Relaxed structures: Pmc21 ScAlN2(010) [wurtzite (10-10)] on F-43m BP(100)

4 cells of ScAlN2(010) on 6 of BP(100), with [100] along [01-1]; the film is strained by −2.7% and −3.6% in the plane and +3.1% along its normal. The learned potential PET-MAD placed the film on the substrate, for up to three pairs of terminations. DFT then relaxed up to 6 Å on each side of the interface, with the rest of the substrate held and the rest of the film rigid, and the same atoms of each slab alone.

The strained slab of Pmc21 ScAlN2(010) [wurtzite (10-10)] alone (32 Al, 64 N and 32 Sc atoms), relaxed in r2SCAN+rVV10:
128
Lattice="0 6.4021 0 -9.6031 -3.201 0 0 0 35.84" pbc="T T F"
Sc -7.292 -0.355 6.936
Sc -2.49 -0.355 6.936
Sc -7.292 2.845 6.936
Sc -2.49 2.845 6.936
N -9.351 -0.356 6.97
N -4.549 -0.356 6.97
N -9.351 2.845 6.97
N -4.549 2.845 6.97
Al -4.927 1.245 7.897
Al -0.125 1.245 7.897
Al -4.927 4.446 7.897
Al -0.125 4.446 7.897
N -6.853 -1.956 8.053
N -6.853 1.245 8.053
N -2.051 1.245 8.053
N -2.051 4.446 8.053
N -9.269 -1.957 9.712
N -9.269 1.244 9.712
N -4.467 1.244 9.712
N -4.467 4.445 9.712
Al -7.388 -1.956 9.839
Al -7.388 1.245 9.839
Al -2.587 1.245 9.839
Al -2.587 4.446 9.839
N -7.053 -0.356 10.912
Sc -4.828 -0.354 10.948
N -2.251 -0.356 10.912
N -7.053 2.845 10.912
Sc -4.828 2.847 10.949
N -2.251 2.845 10.912
Sc -0.026 2.847 10.948
Sc -0.026 6.048 10.948
N -9.412 -1.977 12.832
Sc -7.258 -1.98 12.778
N -9.412 1.224 12.832
Sc -7.258 1.221 12.778
N -4.611 1.224 12.832
Sc -2.456 1.221 12.778
N -4.611 4.425 12.832
Sc -2.456 4.422 12.778
Al -4.958 -0.381 13.825
Al -4.958 2.82 13.825
Al -0.157 2.82 13.825
Al -0.157 6.021 13.825
N -6.838 -0.38 13.955
N -2.036 -0.381 13.955
N -6.838 2.821 13.955
N -2.036 2.821 13.955
N -9.239 -0.377 15.61
N -4.438 -0.377 15.61
N -9.239 2.824 15.61
N -4.438 2.824 15.61
Al -7.358 -0.379 15.74
Al -2.556 -0.379 15.74
Al -7.358 2.822 15.74
Al -2.556 2.822 15.74
N -7.013 -1.975 16.734
N -7.013 1.226 16.734
N -2.212 1.226 16.734
N -2.212 4.427 16.734
Sc -4.856 1.223 16.788
Sc -0.054 1.223 16.788
Sc -4.856 4.424 16.788
Sc -0.054 4.424 16.788
N -9.412 -1.977 18.931
Sc -7.258 -1.98 18.877
N -9.412 1.224 18.931
Sc -7.258 1.221 18.877
N -4.611 1.224 18.931
Sc -2.456 1.221 18.877
N -4.611 4.425 18.931
Sc -2.456 4.422 18.877
Al -4.958 -0.381 19.924
Al -4.958 2.82 19.924
Al -0.157 2.82 19.924
Al -0.157 6.021 19.924
N -6.838 -0.38 20.054
N -2.036 -0.381 20.054
N -6.838 2.821 20.054
N -2.036 2.821 20.054
N -9.239 -0.377 21.709
N -4.438 -0.377 21.709
N -9.239 2.824 21.709
N -4.438 2.824 21.709
Al -7.358 -0.379 21.839
Al -2.556 -0.379 21.839
Al -7.358 2.822 21.839
Al -2.556 2.822 21.839
N -7.013 -1.975 22.833
N -7.013 1.226 22.833
N -2.212 1.226 22.833
N -2.212 4.427 22.833
Sc -4.856 1.223 22.887
Sc -0.054 1.223 22.887
Sc -4.856 4.424 22.887
Sc -0.054 4.424 22.887
N -9.415 -1.977 25.018
Sc -7.256 -1.977 24.968
N -9.415 1.224 25.018
Sc -7.256 1.224 24.968
N -4.613 1.224 25.018
Sc -2.454 1.224 24.968
N -4.613 4.425 25.018
Sc -2.454 4.425 24.968
Al -4.963 -0.376 25.997
Al -4.963 2.825 25.997
Al -0.162 2.825 25.997
Al -0.162 6.026 25.997
N -6.841 -0.378 26.131
N -2.039 -0.378 26.131
N -6.841 2.823 26.131
N -2.039 2.823 26.131
N -9.23 -0.379 27.792
N -4.428 -0.379 27.792
N -9.23 2.822 27.792
N -4.428 2.822 27.792
Al -7.304 -0.379 27.959
Al -2.503 -0.379 27.959
Al -7.304 2.822 27.959
Al -2.503 2.822 27.959
N -6.942 -1.98 28.885
N -6.942 1.221 28.885
Sc -4.863 1.222 28.91
N -2.14 1.221 28.885
Sc -0.061 1.222 28.91
Sc -4.863 4.423 28.91
N -2.14 4.422 28.885
Sc -0.061 4.423 28.91

The interface (32 Al, 60 B, 64 N, 60 P and 32 Sc atoms), relaxed in r2SCAN+rVV10:
248
Lattice="0 6.4021 0 -9.6031 -3.201 0 0 0 60.48" pbc="T T F"
P -6.401 -1.608 6.847
P -3.2 1.593 6.847
P 0.001 4.794 6.847
B -7.53 -1.601 8.316
B -5.274 -1.599 8.319
B -8.475 1.602 8.319
B -4.329 1.6 8.316
B -2.072 1.602 8.319
B -1.128 4.801 8.316
P -8.001 0 9.294
P -4.801 0 9.296
P -1.599 0 9.294
P -8.002 3.201 9.296
P -4.8 3.201 9.294
P -1.599 3.201 9.296
B -9.602 -3.157 10.45
B -6.401 0.044 10.45
B -3.2 3.245 10.45
B -9.602 -0.045 10.451
B -3.2 -0.045 10.451
B -6.401 3.156 10.451
P -6.401 -1.601 11.562
P -6.402 1.599 11.601
P -3.2 1.6 11.562
P 0 1.599 11.601
P -3.201 4.801 11.601
P 0.001 4.801 11.562
B -8.003 -1.601 12.713
B -4.802 -1.6 12.713
B -8.003 1.6 12.713
B -4.802 1.601 12.713
B -1.601 1.601 12.713
B -1.601 4.802 12.713
P -8.003 0 13.845
P -4.802 0 13.845
P -1.601 0 13.845
P -8.003 3.201 13.845
P -4.802 3.201 13.845
P -1.601 3.201 13.845
B -6.402 0 14.976
B -3.201 0 14.976
B 0 0 14.976
B -6.402 3.201 14.976
B -3.201 3.201 14.976
B 0 3.201 14.976
P -6.402 -1.601 16.108
P -6.402 1.6 16.108
P -3.201 1.601 16.108
P 0 1.601 16.108
P -3.201 4.802 16.108
P 0 4.802 16.108
B -8.003 -1.601 17.24
B -4.802 -1.601 17.24
B -8.003 1.6 17.24
B -4.802 1.601 17.24
B -1.601 1.601 17.24
B -1.601 4.802 17.24
P -8.003 0 18.372
P -4.802 0 18.372
P -1.601 0 18.372
P -8.003 3.201 18.372
P -4.802 3.201 18.372
P -1.601 3.201 18.372
B -6.402 0 19.503
B -3.201 0 19.503
B 0 0 19.503
B -6.402 3.201 19.503
B -3.201 3.201 19.503
B 0 3.201 19.503
P -6.402 -1.601 20.635
P -6.402 1.6 20.635
P -3.201 1.601 20.635
P 0 1.601 20.635
P -3.201 4.802 20.635
P 0 4.802 20.635
B -8.003 -1.601 21.767
B -4.802 -1.601 21.767
B -8.003 1.6 21.767
B -4.802 1.601 21.767
B -1.601 1.601 21.767
B -1.601 4.802 21.767
P -8.003 0 22.899
P -4.802 0 22.899
P -1.601 0 22.899
P -8.003 3.201 22.899
P -4.802 3.201 22.899
P -1.601 3.201 22.899
B -6.398 0.007 24.034
B -3.208 -0.012 24.041
B -0.004 0.02 24.01
B -6.393 3.192 24.032
B -3.202 3.209 24.045
B -0.005 3.182 24.02
P -0.004 4.809 25.074
P -6.391 -1.603 25.155
P -6.359 1.601 25.181
P -3.201 1.593 25.162
P 0 1.591 25.208
P -3.221 4.802 25.214
B -8.044 1.622 26.169
B -1.531 4.814 26.245
B -7.96 -1.6 26.317
B -1.648 1.587 26.334
B -4.882 -1.621 26.366
B -4.722 1.575 26.361
P -7.971 0.112 27.36
P -7.976 3.113 27.42
P -1.618 3.257 27.416
P -1.602 -0.06 27.496
P -4.81 3.166 27.543
P -4.785 -0.032 27.553
B -9.587 -0.218 28.318
B -9.563 -2.864 28.421
B -6.434 0.612 28.413
B -3.171 3.808 28.418
B -3.148 -0.739 28.492
B -6.46 2.496 28.464
P -8.818 -1.455 29.484
P -6.417 1.445 30.117
P -3.234 4.587 30.137
Sc -4.353 0.934 31.5
N -7.364 1.089 31.549
Sc -0.031 4.186 31.461
Sc -5.278 4.14 31.635
N -2.202 4.281 31.557
Sc -0.214 1.014 31.732
N -2.289 1.022 31.841
N -7.256 -2.194 31.883
Al -7.518 -0.56 32.66
Al -2.587 -0.625 32.734
Al -7.575 2.623 32.722
N -4.523 2.579 32.736
Al -2.624 2.678 32.676
N -4.524 -0.65 32.756
N -9.426 -0.489 32.795
N -9.461 2.52 32.803
N -6.979 -0.543 34.431
Al -5.088 -0.577 34.52
N -2.175 -0.602 34.509
N -6.976 2.591 34.458
Al -5.084 2.594 34.513
N -2.175 2.666 34.465
Al -0.295 2.658 34.585
Al -0.299 5.795 34.597
N -9.557 -2.173 35.633
N -4.749 1.014 35.637
N -4.788 4.213 35.633
Sc -7.316 -2.175 35.666
N -9.548 1.022 35.686
Sc -7.327 1.017 35.713
Sc -2.541 1.034 35.688
Sc -2.577 4.221 35.729
Sc -4.969 -0.575 37.513
Sc -4.969 2.626 37.513
Sc -0.167 2.626 37.513
Sc -0.167 5.827 37.513
N -7.123 -0.572 37.567
N -2.321 -0.572 37.567
N -7.123 2.629 37.567
N -2.321 2.629 37.567
Al -7.47 -2.177 38.56
Al -7.47 1.024 38.56
Al -2.669 1.024 38.56
Al -2.669 4.225 38.56
N -9.35 -2.177 38.689
N -9.35 1.024 38.689
N -4.548 1.024 38.689
N -4.548 4.226 38.689
N -6.95 -2.174 40.345
N -6.95 1.027 40.345
N -2.148 1.027 40.345
N -2.148 4.229 40.345
Al -5.069 1.026 40.475
Al -0.267 1.026 40.475
Al -5.069 4.227 40.475
Al -0.267 4.227 40.475
N -9.525 -0.57 41.469
Sc -7.368 -0.573 41.523
N -4.724 -0.57 41.469
Sc -2.566 -0.573 41.523
N -9.525 2.631 41.469
Sc -7.368 2.628 41.523
N -4.724 2.631 41.469
Sc -2.566 2.628 41.523
Sc -4.969 -0.575 43.612
Sc -4.969 2.626 43.612
Sc -0.167 2.626 43.612
Sc -0.167 5.827 43.612
N -7.123 -0.572 43.666
N -2.321 -0.572 43.666
N -7.123 2.629 43.666
N -2.321 2.629 43.666
Al -7.47 -2.177 44.659
Al -7.47 1.024 44.659
Al -2.669 1.024 44.659
Al -2.669 4.225 44.659
N -9.35 -2.177 44.789
N -9.35 1.024 44.789
N -4.548 1.024 44.789
N -4.548 4.226 44.789
N -6.95 -2.174 46.444
N -6.95 1.027 46.444
N -2.148 1.027 46.444
N -2.148 4.229 46.444
Al -5.069 1.026 46.574
Al -0.267 1.026 46.574
Al -5.069 4.227 46.574
Al -0.267 4.227 46.574
N -9.525 -0.57 47.568
Sc -7.368 -0.573 47.622
N -4.724 -0.57 47.568
Sc -2.566 -0.573 47.622
N -9.525 2.631 47.568
Sc -7.368 2.628 47.622
N -4.724 2.631 47.568
Sc -2.566 2.628 47.622
Sc -4.966 -0.572 49.703
Sc -4.966 2.629 49.703
Sc -0.165 2.629 49.703
Sc -0.165 5.83 49.703
N -7.125 -0.572 49.753
N -2.324 -0.572 49.753
N -7.125 2.629 49.753
N -2.324 2.629 49.753
Al -7.475 -2.172 50.732
Al -7.475 1.029 50.732
Al -2.674 1.029 50.732
Al -2.674 4.23 50.732
N -9.353 -2.174 50.866
N -9.353 1.027 50.866
N -4.551 1.027 50.866
N -4.551 4.228 50.866
N -6.94 -2.175 52.527
N -6.94 1.026 52.527
N -2.139 1.026 52.527
N -2.139 4.227 52.527
Al -5.015 1.026 52.694
Al -0.213 1.026 52.694
Al -5.015 4.227 52.694
Al -0.213 4.227 52.694
N -9.454 -0.575 53.62
Sc -7.375 -0.574 53.645
N -4.653 -0.575 53.62
Sc -2.573 -0.574 53.645
N -9.454 2.626 53.62
Sc -7.375 2.627 53.645
N -4.653 2.626 53.62
Sc -2.573 2.627 53.645
